Computed properties of Ba3Bi2Se6 (R-3m)

This crystal was derived from Sr3Bi2Se6 (R-3m; itself a constructed crystal) by replacing Sr by Ba.

How was it computed?
r2SCAN+rVV10: meta-GGA DFT (our DFT code), gave the structure
HSE06: hybrid DFT (our DFT code), at the r2SCAN+rVV10 geometry
rVV10: plane-wave DFT (our DFT code), relaxed for itself

Computing times, on virtual CPUs of a shared AMD EPYC server
Method | k-points | One run
r2SCAN+rVV10 (our DFT code) | 6×6×6 | 55 s on 2 CPUs
rVV10 (our DFT code) | 6×6×6 | 72 s on 1 CPU
mTASK (VASP) | 6×6×6 | not given
LAK (VASP) | 6×6×6 | not given
HSE06 (our DFT code) | 4×4×4 | 62 s on 4 CPUs
DD-r2SCANH (our DFT code) | 4×4×4 | 69 s on 6 CPUs
One run is the wall time to compute the 11-atom cell from scratch, at fixed geometry with those k-points, plus any analysis of its bands, orbitals and charges, which differs between methods. One run of DD-r2SCANH (our DFT code) leaves out the run for its permittivity.

Spin-orbit coupling is left out of the properties listed below, though the crystal holds Bi.

Where are the atoms?
data_Ba3Bi2Se6
_symmetry_space_group_name_H-M 'R-3m'
_symmetry_Int_Tables_number 166
_cell_length_a 4.435
_cell_length_b 4.435
_cell_length_c 63.022
_cell_angle_alpha 90
_cell_angle_beta 90
_cell_angle_gamma 120
loop_
_atom_site_label
_atom_site_fract_x
_atom_site_fract_y
_atom_site_fract_z
Se1 0 0 0.0947
Se2 0 0 0.1872
Se3 0 0 0.365
Ba1 0 0 0
Ba2 0 0 0.2699
Bi1 0 0 0.4574

What does the calculation predict?
Property | Method and value
Band gap (eV) | r2SCAN+rVV10 gives 0.69, HSE06 gives 1.00, rVV10 gives 0.44
Formation energy (eV/atom) | r2SCAN+rVV10 gives −1.444, rVV10 gives −1.280
Volume per atom (Å³) | r2SCAN+rVV10 gives 32.53, rVV10 gives 33.48
Bulk modulus (GPa) | rVV10 gives 40
Harmonic-mean electron mass (m_e) | r2SCAN+rVV10 gives 0.349, rVV10 gives 0.265

In r2SCAN+rVV10 the gap is direct; the valence edge is mainly Se p; the conduction edge is mainly Bi p. mTASK in the program VASP disagrees on the harmonic-mean electron mass, giving 0.534 m_e.

What is known of its stability?
At 0 K, r2SCAN+rVV10 finds no imaginary vibration at the zone centre.